Relaxed surfaces of In2SiS3 (P-1)

Miller indices refer to the conventional cell with roughly a = 6.6 Å, b = 6.8 Å, c = 8.3 Å, alpha = 113.8°, beta = 91.2°, gamma = 102.0°. A slab's termination, or an adsorbate's site, needn't be the most stable one. Unless it was free, the lattice is the bulk crystal's, which may come from another functional.

A (100) slab (8 In, 12 S and 4 Si atoms), relaxed in r2SCAN+rVV10:
24
Lattice="6.6072 0 0 -3.2938 7.51 0 0 0 26.635" pbc="T T F"
In -0.675 2.224 7.571
S 0.519 5.281 7.935
In 3.848 0.26 8.914
S 0.998 0.31 9.24
Si 0.774 4.686 9.89
S 2.5 3.39 10.207
S -0.726 3.134 10.373
Si 1.024 1.875 10.629
S 0.769 6.279 11.26
In -2.256 6.072 11.604
S 1.191 1.203 12.605
In 4.991 1.646 13.293
In 2.424 3.869 13.342
S -0.383 4.311 14.03
In -0.23 6.952 15.031
S 3.352 6.746 15.375
Si -0.216 3.64 16.006
S 1.534 2.381 16.262
S 4.915 2.124 16.428
Si 0.034 0.829 16.745
S -0.191 5.205 17.395
In 3.567 5.254 17.721
S 0.288 0.234 18.7
In 1.482 3.29 19.064
